Relaxed crystal structures

RuO4 (C2/c), relaxed in r2SCAN+rVV10:
{"group": "C2/c", "cell": {"a": 9.104, "b": 4.285, "c": 8.239, "beta": 116.61}, "sites": [["Ru", "4e", 0, 0.2444, 0.25], ["O", "8f", 0.1188, 0.0171, 0.4272], ["O", "8f", 0.1197, 0.4715, 0.1918]]}

Ru11ReO48 (P1), relaxed in r2SCAN+rVV10:
{"group": "P1", "cell": {"a": 9.094, "b": 9.856, "c": 9.815, "alpha": 98.11, "beta": 95.44, "gamma": 84.44}, "sites": [["Re", "1a", 0.6159, 0.958, 0.2112], ["Ru", "1a", 0.8746, 0.8745, 0.6233], ["Ru", "1a", 0.6243, 0.2942, 0.5431], ["Ru", "1a", 0.8793, 0.2081, 0.956], ["Ru", "1a", 0.6263, 0.6272, 0.8758], ["Ru", "1a", 0.8774, 0.542, 0.2899], ["Ru", "1a", 0.1192, 0.1282, 0.3755], ["Ru", "1a", 0.3752, 0.0396, 0.7893], ["Ru", "1a", 0.1257, 0.4599, 0.7107], ["Ru", "1a", 0.386, 0.3731, 0.1267], ["Ru", "1a", 0.1238, 0.7918, 0.0433], ["Ru", "1a", 0.3743, 0.7061, 0.458], ["O", "1a", 0.5866, 0.9452, 0.3774], ["O", "1a", 0.9054, 0.8888, 0.4597], ["O", "1a", 0.6412, 0.1364, 0.192], ["O", "1a", 0.8448, 0.7106, 0.6346], ["O", "1a", 0.967, 0.0863, 0.272], ["O", "1a", 0.5245, 0.751, 0.5621], ["O", "1a", 0.7717, 0.1882, 0.4936], ["O", "1a", 0.7284, 0.6478, 0.3349], ["O", "1a", 0.5965, 0.2798, 0.7074], ["O", "1a", 0.9081, 0.2184, 0.791], ["O", "1a", 0.6555, 0.4576, 0.5313], ["O", "1a", 0.8449, 0.0464, 0.9711], ["O", "1a", 0.9762, 0.4142, 0.6058], ["O", "1a", 0.5266, 0.0833, 0.8925], ["O", "1a", 0.7756, 0.5227, 0.8284], ["O", "1a", 0.7255, 0.9795, 0.67], ["O", "1a", 0.5985, 0.614, 0.0404], ["O", "1a", 0.9087, 0.5529, 0.1256], ["O", "1a", 0.6547, 0.7907, 0.8623], ["O", "1a", 0.8461, 0.3789, 0.3035], ["O", "1a", 0.9738, 0.7466, 0.9388], ["O", "1a", 0.5298, 0.4328, 0.2306], ["O", "1a", 0.7738, 0.859, 0.1667], ["O", "1a", 0.7327, 0.3167, 0.0027], ["O", "1a", 0.0914, 0.1165, 0.5404], ["O", "1a", 0.4019, 0.0542, 0.6248], ["O", "1a", 0.1538, 0.2903, 0.362], ["O", "1a", 0.3446, 0.8761, 0.8009], ["O", "1a", 0.4734, 0.2512, 0.4387], ["O", "1a", 0.0237, 0.9194, 0.7293], ["O", "1a", 0.2751, 0.3553, 0.6639], ["O", "1a", 0.2258, 0.8123, 0.5043], ["O", "1a", 0.097, 0.4463, 0.8751], ["O", "1a", 0.4127, 0.3834, 0.9615], ["O", "1a", 0.1547, 0.6237, 0.6984], ["O", "1a", 0.3728, 0.2066, 0.1466], ["O", "1a", 0.4762, 0.5806, 0.7721], ["O", "1a", 0.0307, 0.2508, 0.06], ["O", "1a", 0.2718, 0.6849, 0.9967], ["O", "1a", 0.2278, 0.1455, 0.8392], ["O", "1a", 0.0948, 0.78, 0.2079], ["O", "1a", 0.4028, 0.7166, 0.293], ["O", "1a", 0.1538, 0.955, 0.0292], ["O", "1a", 0.3439, 0.5429, 0.4721], ["O", "1a", 0.4677, 0.905, 0.1035], ["O", "1a", 0.0266, 0.587, 0.3956], ["O", "1a", 0.2653, 0.02, 0.3273], ["O", "1a", 0.2293, 0.4681, 0.1689]]}

AuRu11O48 (P1), relaxed in r2SCAN+rVV10:
{"group": "P1", "cell": {"a": 9.076, "b": 9.883, "c": 10.125, "alpha": 98.56, "beta": 94.9, "gamma": 84.66}, "sites": [["Au", "1a", 0.5936, 0.9867, 0.226], ["Ru", "1a", 0.872, 0.8737, 0.6264], ["Ru", "1a", 0.6279, 0.3009, 0.5438], ["Ru", "1a", 0.8712, 0.204, 0.9623], ["Ru", "1a", 0.6305, 0.6222, 0.8757], ["Ru", "1a", 0.8781, 0.5459, 0.2898], ["Ru", "1a", 0.1263, 0.1246, 0.3751], ["Ru", "1a", 0.3694, 0.0532, 0.7735], ["Ru", "1a", 0.1222, 0.4589, 0.715], ["Ru", "1a", 0.3762, 0.3715, 0.124], ["Ru", "1a", 0.1287, 0.7908, 0.0424], ["Ru", "1a", 0.3696, 0.6961, 0.4724], ["O", "1a", 0.6031, 0.9624, 0.4055], ["O", "1a", 0.8964, 0.8918, 0.467], ["O", "1a", 0.6983, 0.1413, 0.241], ["O", "1a", 0.8453, 0.7088, 0.634], ["O", "1a", 0.9815, 0.0759, 0.2689], ["O", "1a", 0.5218, 0.747, 0.5668], ["O", "1a", 0.7801, 0.195, 0.5097], ["O", "1a", 0.728, 0.6518, 0.3317], ["O", "1a", 0.5878, 0.2951, 0.7019], ["O", "1a", 0.8951, 0.2138, 0.8011], ["O", "1a", 0.6596, 0.4626, 0.5274], ["O", "1a", 0.841, 0.0418, 0.9779], ["O", "1a", 0.9762, 0.4142, 0.6088], ["O", "1a", 0.5152, 0.1207, 0.8652], ["O", "1a", 0.776, 0.5124, 0.8283], ["O", "1a", 0.7232, 0.9756, 0.6788], ["O", "1a", 0.6038, 0.6145, 0.0371], ["O", "1a", 0.9108, 0.5549, 0.1301], ["O", "1a", 0.6668, 0.7827, 0.8598], ["O", "1a", 0.8485, 0.3835, 0.3049], ["O", "1a", 0.9739, 0.7521, 0.9454], ["O", "1a", 0.5249, 0.4185, 0.2256], ["O", "1a", 0.5539, 0.9651, 0.0352], ["O", "1a", 0.7249, 0.3116, 0.0116], ["O", "1a", 0.0892, 0.114, 0.533], ["O", "1a", 0.3911, 0.0572, 0.6105], ["O", "1a", 0.1573, 0.2874, 0.3629], ["O", "1a", 0.3614, 0.8896, 0.7989], ["O", "1a", 0.484, 0.2503, 0.4369], ["O", "1a", 0.0229, 0.9186, 0.7261], ["O", "1a", 0.2734, 0.3561, 0.6697], ["O", "1a", 0.2221, 0.8057, 0.5145], ["O", "1a", 0.0884, 0.4419, 0.8723], ["O", "1a", 0.4021, 0.3915, 0.9658], ["O", "1a", 0.1517, 0.6236, 0.7089], ["O", "1a", 0.3533, 0.205, 0.1304], ["O", "1a", 0.4771, 0.5805, 0.7784], ["O", "1a", 0.0244, 0.2494, 0.0585], ["O", "1a", 0.2693, 0.6761, 0.9939], ["O", "1a", 0.2127, 0.1462, 0.8202], ["O", "1a", 0.0998, 0.7844, 0.2035], ["O", "1a", 0.3954, 0.694, 0.3097], ["O", "1a", 0.1693, 0.9501, 0.0261], ["O", "1a", 0.3397, 0.536, 0.496], ["O", "1a", 0.4709, 0.8408, 0.1566], ["O", "1a", 0.0258, 0.5939, 0.3925], ["O", "1a", 0.2777, 0.0193, 0.3345], ["O", "1a", 0.2245, 0.4701, 0.1747]]}

NiRu11O48 (P1), relaxed in r2SCAN+rVV10:
{"group": "P1", "cell": {"a": 9.078, "b": 9.791, "c": 9.801, "alpha": 98.44, "beta": 95.04, "gamma": 84.7}, "sites": [["Ni", "1a", 0.6172, 0.9672, 0.2138], ["Ru", "1a", 0.8721, 0.8733, 0.6232], ["Ru", "1a", 0.6269, 0.2913, 0.5408], ["Ru", "1a", 0.875, 0.2066, 0.958], ["Ru", "1a", 0.625, 0.6286, 0.8796], ["Ru", "1a", 0.8755, 0.542, 0.2881], ["Ru", "1a", 0.1254, 0.1263, 0.3767], ["Ru", "1a", 0.3748, 0.0398, 0.788], ["Ru", "1a", 0.1246, 0.46, 0.7105], ["Ru", "1a", 0.376, 0.3716, 0.1229], ["Ru", "1a", 0.1255, 0.7949, 0.0445], ["Ru", "1a", 0.3731, 0.7037, 0.457], ["O", "1a", 0.5968, 0.9345, 0.3737], ["O", "1a", 0.9003, 0.8861, 0.4581], ["O", "1a", 0.6518, 0.1214, 0.1788], ["O", "1a", 0.8425, 0.7085, 0.636], ["O", "1a", 0.9763, 0.0809, 0.2711], ["O", "1a", 0.523, 0.7506, 0.561], ["O", "1a", 0.7786, 0.1879, 0.4965], ["O", "1a", 0.7264, 0.6492, 0.333], ["O", "1a", 0.5946, 0.2799, 0.7051], ["O", "1a", 0.9053, 0.215, 0.7926], ["O", "1a", 0.6539, 0.4565, 0.5273], ["O", "1a", 0.8432, 0.0432, 0.9751], ["O", "1a", 0.9757, 0.4134, 0.6052], ["O", "1a", 0.5247, 0.0881, 0.8905], ["O", "1a", 0.7743, 0.5233, 0.8314], ["O", "1a", 0.723, 0.9787, 0.6715], ["O", "1a", 0.5945, 0.6145, 0.0437], ["O", "1a", 0.9081, 0.5539, 0.1239], ["O", "1a", 0.6554, 0.7938, 0.8696], ["O", "1a", 0.8438, 0.3778, 0.3008], ["O", "1a", 0.9757, 0.7503, 0.9394], ["O", "1a", 0.5252, 0.4179, 0.2282], ["O", "1a", 0.7665, 0.858, 0.1681], ["O", "1a", 0.7265, 0.3144, 0.0031], ["O", "1a", 0.0941, 0.1135, 0.541], ["O", "1a", 0.4032, 0.0502, 0.6224], ["O", "1a", 0.1565, 0.291, 0.3649], ["O", "1a", 0.3458, 0.8754, 0.8034], ["O", "1a", 0.4804, 0.2404, 0.4338], ["O", "1a", 0.0221, 0.9199, 0.7271], ["O", "1a", 0.2745, 0.355, 0.6633], ["O", "1a", 0.2239, 0.81, 0.5039], ["O", "1a", 0.0943, 0.4467, 0.8749], ["O", "1a", 0.4062, 0.3848, 0.9585], ["O", "1a", 0.1541, 0.625, 0.6989], ["O", "1a", 0.3459, 0.2068, 0.1351], ["O", "1a", 0.4758, 0.583, 0.7741], ["O", "1a", 0.0247, 0.254, 0.0619], ["O", "1a", 0.2739, 0.6877, 0.9978], ["O", "1a", 0.2255, 0.1455, 0.8355], ["O", "1a", 0.0935, 0.7828, 0.2088], ["O", "1a", 0.4025, 0.7147, 0.292], ["O", "1a", 0.1583, 0.9591, 0.0322], ["O", "1a", 0.3431, 0.5393, 0.4708], ["O", "1a", 0.472, 0.9216, 0.1106], ["O", "1a", 0.024, 0.5878, 0.3945], ["O", "1a", 0.2748, 0.0201, 0.3302], ["O", "1a", 0.2265, 0.4771, 0.17]]}

CoRu11O48 (P1), relaxed in r2SCAN+rVV10:
{"group": "P1", "cell": {"a": 9.11, "b": 9.781, "c": 9.799, "alpha": 98.21, "beta": 95.25, "gamma": 84.78}, "sites": [["Co", "1a", 0.6074, 0.9541, 0.2152], ["Ru", "1a", 0.8739, 0.8739, 0.622], ["Ru", "1a", 0.6261, 0.2927, 0.5413], ["Ru", "1a", 0.8753, 0.2063, 0.9576], ["Ru", "1a", 0.6261, 0.6288, 0.8769], ["Ru", "1a", 0.876, 0.5417, 0.2884], ["Ru", "1a", 0.1228, 0.1271, 0.3765], ["Ru", "1a", 0.3748, 0.0394, 0.7895], ["Ru", "1a", 0.1251, 0.46, 0.7103], ["Ru", "1a", 0.3782, 0.3721, 0.1236], ["Ru", "1a", 0.1248, 0.794, 0.0436], ["Ru", "1a", 0.3739, 0.7047, 0.457], ["O", "1a", 0.587, 0.946, 0.3721], ["O", "1a", 0.9044, 0.8869, 0.4578], ["O", "1a", 0.6596, 0.1071, 0.1939], ["O", "1a", 0.8446, 0.7087, 0.6344], ["O", "1a", 0.9734, 0.082, 0.2712], ["O", "1a", 0.524, 0.7525, 0.5599], ["O", "1a", 0.7763, 0.1885, 0.497], ["O", "1a", 0.7275, 0.6485, 0.3331], ["O", "1a", 0.5936, 0.2799, 0.7053], ["O", "1a", 0.9034, 0.2188, 0.7926], ["O", "1a", 0.6552, 0.4579, 0.529], ["O", "1a", 0.8459, 0.0416, 0.9717], ["O", "1a", 0.9761, 0.414, 0.605], ["O", "1a", 0.5244, 0.0858, 0.8935], ["O", "1a", 0.7742, 0.5224, 0.8302], ["O", "1a", 0.7243, 0.9786, 0.6678], ["O", "1a", 0.5983, 0.6187, 0.0428], ["O", "1a", 0.9077, 0.5537, 0.124], ["O", "1a", 0.656, 0.7929, 0.8614], ["O", "1a", 0.8446, 0.3774, 0.3017], ["O", "1a", 0.9761, 0.748, 0.9378], ["O", "1a", 0.5269, 0.4202, 0.2284], ["O", "1a", 0.7641, 0.8704, 0.1659], ["O", "1a", 0.7267, 0.3115, 0.0054], ["O", "1a", 0.0927, 0.1151, 0.5412], ["O", "1a", 0.4033, 0.0517, 0.6244], ["O", "1a", 0.1552, 0.2914, 0.3634], ["O", "1a", 0.3447, 0.8746, 0.8032], ["O", "1a", 0.4793, 0.2445, 0.4337], ["O", "1a", 0.0222, 0.921, 0.7279], ["O", "1a", 0.2738, 0.3548, 0.6634], ["O", "1a", 0.2255, 0.8107, 0.5038], ["O", "1a", 0.0953, 0.4465, 0.8748], ["O", "1a", 0.4071, 0.3858, 0.959], ["O", "1a", 0.1551, 0.625, 0.6984], ["O", "1a", 0.3511, 0.2066, 0.1366], ["O", "1a", 0.476, 0.5813, 0.7738], ["O", "1a", 0.0251, 0.2532, 0.0614], ["O", "1a", 0.2735, 0.6877, 0.9984], ["O", "1a", 0.2264, 0.1451, 0.8368], ["O", "1a", 0.0928, 0.782, 0.2079], ["O", "1a", 0.4017, 0.7149, 0.2914], ["O", "1a", 0.1564, 0.9585, 0.0307], ["O", "1a", 0.3444, 0.5403, 0.4723], ["O", "1a", 0.4716, 0.9111, 0.1103], ["O", "1a", 0.0246, 0.5877, 0.3945], ["O", "1a", 0.2704, 0.02, 0.3302], ["O", "1a", 0.2282, 0.4756, 0.1703]]}

RhRu11O48 (C2), relaxed in r2SCAN+rVV10:
{"group": "C2", "cell": {"a": 14.813, "b": 12.843, "c": 9.099, "beta": 96.67}, "sites": [["Rh", "2a", 0, 0, 0], ["Ru", "2a", 0, 0.3329, 0], ["Ru", "2a", 0, 0.6667, 0], ["Ru", "2b", 0, 0.1662, 0.5], ["Ru", "2b", 0, 0.4998, 0.5], ["Ru", "2b", 0, 0.8329, 0.5], ["Ru", "4c", 0.2496, 0.0038, 0.7498], ["Ru", "4c", 0.2497, 0.1703, 0.2499], ["Ru", "4c", 0.2499, 0.8371, 0.2495], ["O", "4c", 0.029, 0.2419, 0.649], ["O", "4c", 0.0293, 0.4087, 0.1489], ["O", "4c", 0.029, 0.5755, 0.649], ["O", "4c", 0.0289, 0.7426, 0.1489], ["O", "4c", 0.0292, 0.9086, 0.649], ["O", "4c", 0.031, 0.0754, 0.1521], ["O", "4c", 0.0888, 0.0904, 0.4698], ["O", "4c", 0.0886, 0.257, 0.9694], ["O", "4c", 0.0887, 0.4239, 0.4699], ["O", "4c", 0.0888, 0.5909, 0.9701], ["O", "4c", 0.0887, 0.7571, 0.4696], ["O", "4c", 0.0913, 0.9242, 0.9724], ["O", "4c", 0.1609, 0.0796, 0.7798], ["O", "4c", 0.1611, 0.2462, 0.2806], ["O", "4c", 0.1615, 0.4129, 0.7807], ["O", "4c", 0.161, 0.9129, 0.2792], ["O", "4c", 0.1616, 0.5795, 0.2802], ["O", "4c", 0.1616, 0.7461, 0.7807], ["O", "4c", 0.2202, 0.0946, 0.1011], ["O", "4c", 0.2211, 0.2615, 0.6013], ["O", "4c", 0.2215, 0.4281, 0.1011], ["O", "4c", 0.221, 0.5945, 0.6013], ["O", "4c", 0.2209, 0.7612, 0.1007], ["O", "4c", 0.2207, 0.9279, 0.6009]]}

Ru11IrO48 (C2), relaxed in r2SCAN+rVV10:
{"group": "C2", "cell": {"a": 14.847, "b": 12.863, "c": 9.084, "beta": 96.34}, "sites": [["Ru", "2a", 0, 0, 0], ["Ru", "2a", 0, 0.3335, 0], ["Ru", "2a", 0, 0.6664, 0], ["Ru", "2b", 0, 0.1659, 0.5], ["Ru", "2b", 0, 0.8334, 0.5], ["Ru", "4c", 0.2491, 0.1704, 0.2503], ["Ru", "4c", 0.2494, 0.5036, 0.251], ["Ru", "4c", 0.2492, 0.8371, 0.2487], ["Ir", "2b", 0, 0.4998, 0.5], ["O", "4c", 0.0281, 0.4091, 0.1493], ["O", "4c", 0.0284, 0.742, 0.1491], ["O", "4c", 0.0286, 0.0757, 0.149], ["O", "4c", 0.0288, 0.2417, 0.6489], ["O", "4c", 0.0294, 0.909, 0.6488], ["O", "4c", 0.0338, 0.5793, 0.6481], ["O", "4c", 0.0883, 0.7575, 0.4686], ["O", "4c", 0.0886, 0.0901, 0.4696], ["O", "4c", 0.0887, 0.2578, 0.9704], ["O", "4c", 0.0887, 0.5907, 0.97], ["O", "4c", 0.0886, 0.9243, 0.9695], ["O", "4c", 0.0904, 0.42, 0.4766], ["O", "4c", 0.1604, 0.5785, 0.2824], ["O", "4c", 0.1608, 0.2466, 0.2812], ["O", "4c", 0.1606, 0.9127, 0.2797], ["O", "4c", 0.1625, 0.4131, 0.7823], ["O", "4c", 0.162, 0.7458, 0.7795], ["O", "4c", 0.1625, 0.0799, 0.7798], ["O", "4c", 0.2203, 0.0952, 0.1009], ["O", "4c", 0.2204, 0.7612, 0.1], ["O", "4c", 0.2215, 0.2617, 0.6023], ["O", "4c", 0.2207, 0.4281, 0.1017], ["O", "4c", 0.2212, 0.9277, 0.6006], ["O", "4c", 0.2224, 0.5943, 0.6011]]}

PdRu11O48 (C2), relaxed in r2SCAN+rVV10:
{"group": "C2", "cell": {"a": 14.805, "b": 12.839, "c": 9.095, "beta": 96.64}, "sites": [["Pd", "2a", 0, 0, 0], ["Ru", "2a", 0, 0.333, 0], ["Ru", "2a", 0, 0.667, 0], ["Ru", "2b", 0, 0.1667, 0.5], ["Ru", "2b", 0, 0.5001, 0.5], ["Ru", "2b", 0, 0.8335, 0.5], ["Ru", "4c", 0.2495, 0.0038, 0.7503], ["Ru", "4c", 0.2498, 0.1704, 0.2496], ["Ru", "4c", 0.2496, 0.8375, 0.2497], ["O", "4c", 0.0291, 0.2425, 0.649], ["O", "4c", 0.0294, 0.4088, 0.1489], ["O", "4c", 0.029, 0.5759, 0.649], ["O", "4c", 0.029, 0.7427, 0.149], ["O", "4c", 0.0291, 0.9093, 0.6489], ["O", "4c", 0.0304, 0.0788, 0.1546], ["O", "4c", 0.0888, 0.0909, 0.4694], ["O", "4c", 0.0887, 0.2571, 0.9692], ["O", "4c", 0.0888, 0.4242, 0.4699], ["O", "4c", 0.0888, 0.5911, 0.9698], ["O", "4c", 0.0888, 0.7576, 0.4698], ["O", "4c", 0.092, 0.9209, 0.9685], ["O", "4c", 0.1609, 0.0799, 0.7804], ["O", "4c", 0.1608, 0.246, 0.2799], ["O", "4c", 0.161, 0.9133, 0.2804], ["O", "4c", 0.1616, 0.4133, 0.7806], ["O", "4c", 0.1616, 0.5795, 0.2798], ["O", "4c", 0.1615, 0.7466, 0.7804], ["O", "4c", 0.2202, 0.762, 0.1005], ["O", "4c", 0.2205, 0.9281, 0.6012], ["O", "4c", 0.2209, 0.0948, 0.1005], ["O", "4c", 0.2211, 0.2615, 0.6016], ["O", "4c", 0.221, 0.5946, 0.6015], ["O", "4c", 0.2217, 0.428, 0.1006]]}

Ru11TcO48 (P1), relaxed in r2SCAN+rVV10:
{"group": "P1", "cell": {"a": 9.091, "b": 9.852, "c": 9.81, "alpha": 98.16, "beta": 95.41, "gamma": 84.48}, "sites": [["Tc", "1a", 0.6168, 0.9565, 0.2121], ["Ru", "1a", 0.8747, 0.874, 0.6232], ["Ru", "1a", 0.6242, 0.2935, 0.5427], ["Ru", "1a", 0.8789, 0.2077, 0.9561], ["Ru", "1a", 0.6261, 0.6272, 0.8759], ["Ru", "1a", 0.8772, 0.5415, 0.2899], ["Ru", "1a", 0.1195, 0.1277, 0.3756], ["Ru", "1a", 0.3753, 0.0395, 0.7894], ["Ru", "1a", 0.1256, 0.4597, 0.7108], ["Ru", "1a", 0.3853, 0.3729, 0.1264], ["Ru", "1a", 0.1239, 0.792, 0.0435], ["Ru", "1a", 0.3742, 0.7058, 0.4579], ["O", "1a", 0.5876, 0.9438, 0.3765], ["O", "1a", 0.9055, 0.8878, 0.4594], ["O", "1a", 0.6427, 0.1358, 0.1935], ["O", "1a", 0.845, 0.7101, 0.6348], ["O", "1a", 0.9676, 0.0855, 0.2718], ["O", "1a", 0.5244, 0.7511, 0.5619], ["O", "1a", 0.7718, 0.1875, 0.4933], ["O", "1a", 0.7282, 0.6473, 0.3354], ["O", "1a", 0.5964, 0.2794, 0.7072], ["O", "1a", 0.9078, 0.218, 0.791], ["O", "1a", 0.6554, 0.457, 0.5309], ["O", "1a", 0.8449, 0.0457, 0.9711], ["O", "1a", 0.9761, 0.4139, 0.6057], ["O", "1a", 0.5265, 0.0838, 0.8927], ["O", "1a", 0.7755, 0.5225, 0.8287], ["O", "1a", 0.7253, 0.9789, 0.6696], ["O", "1a", 0.598, 0.6143, 0.0406], ["O", "1a", 0.9082, 0.553, 0.1256], ["O", "1a", 0.6549, 0.7907, 0.8625], ["O", "1a", 0.8461, 0.3783, 0.3031], ["O", "1a", 0.9741, 0.7468, 0.9388], ["O", "1a", 0.5295, 0.4319, 0.2304], ["O", "1a", 0.7728, 0.8593, 0.1675], ["O", "1a", 0.732, 0.316, 0.0028], ["O", "1a", 0.0914, 0.1161, 0.5405], ["O", "1a", 0.4022, 0.0532, 0.6247], ["O", "1a", 0.1539, 0.29, 0.3622], ["O", "1a", 0.3448, 0.876, 0.8018], ["O", "1a", 0.4734, 0.25, 0.4384], ["O", "1a", 0.0237, 0.9194, 0.7292], ["O", "1a", 0.275, 0.355, 0.6639], ["O", "1a", 0.2256, 0.8117, 0.5046], ["O", "1a", 0.0968, 0.4462, 0.8752], ["O", "1a", 0.4121, 0.3836, 0.9611], ["O", "1a", 0.1548, 0.6235, 0.6984], ["O", "1a", 0.3713, 0.2064, 0.1454], ["O", "1a", 0.4761, 0.5805, 0.772], ["O", "1a", 0.0301, 0.2508, 0.0601], ["O", "1a", 0.2722, 0.6853, 0.9973], ["O", "1a", 0.2277, 0.1454, 0.8389], ["O", "1a", 0.0942, 0.7802, 0.2081], ["O", "1a", 0.4025, 0.7168, 0.2928], ["O", "1a", 0.1544, 0.9552, 0.0298], ["O", "1a", 0.344, 0.5425, 0.4717], ["O", "1a", 0.4695, 0.9065, 0.1052], ["O", "1a", 0.0265, 0.5866, 0.3956], ["O", "1a", 0.266, 0.0198, 0.3276], ["O", "1a", 0.2289, 0.4683, 0.1691]]}

PtRu11O48 (C2), relaxed in r2SCAN+rVV10:
{"group": "C2", "cell": {"a": 14.827, "b": 12.855, "c": 9.107, "beta": 96.65}, "sites": [["Pt", "2a", 0, 0, 0], ["Ru", "2a", 0, 0.3334, 0], ["Ru", "2a", 0, 0.6665, 0], ["Ru", "2b", 0, 0.1671, 0.5], ["Ru", "2b", 0, 0.5002, 0.5], ["Ru", "2b", 0, 0.8335, 0.5], ["Ru", "4c", 0.25, 0.0038, 0.7501], ["Ru", "4c", 0.25, 0.3371, 0.7499], ["Ru", "4c", 0.2499, 0.6704, 0.7502], ["O", "4c", 0.0287, 0.2428, 0.6489], ["O", "4c", 0.0292, 0.4091, 0.1488], ["O", "4c", 0.029, 0.5759, 0.6488], ["O", "4c", 0.029, 0.7423, 0.1487], ["O", "4c", 0.0289, 0.9092, 0.6488], ["O", "4c", 0.0304, 0.0792, 0.155], ["O", "4c", 0.0888, 0.0914, 0.4703], ["O", "4c", 0.0885, 0.2576, 0.9696], ["O", "4c", 0.0887, 0.4244, 0.4699], ["O", "4c", 0.0887, 0.5908, 0.9698], ["O", "4c", 0.0887, 0.7577, 0.47], ["O", "4c", 0.0921, 0.9202, 0.9685], ["O", "4c", 0.1614, 0.0796, 0.7808], ["O", "4c", 0.1614, 0.246, 0.28], ["O", "4c", 0.1615, 0.413, 0.7803], ["O", "4c", 0.1614, 0.5795, 0.2802], ["O", "4c", 0.1614, 0.7463, 0.7804], ["O", "4c", 0.1613, 0.9127, 0.2805], ["O", "4c", 0.221, 0.0948, 0.1009], ["O", "4c", 0.2208, 0.2614, 0.6012], ["O", "4c", 0.2209, 0.4279, 0.1012], ["O", "4c", 0.2208, 0.5946, 0.6015], ["O", "4c", 0.2208, 0.7615, 0.1012], ["O", "4c", 0.2207, 0.9282, 0.6012]]}
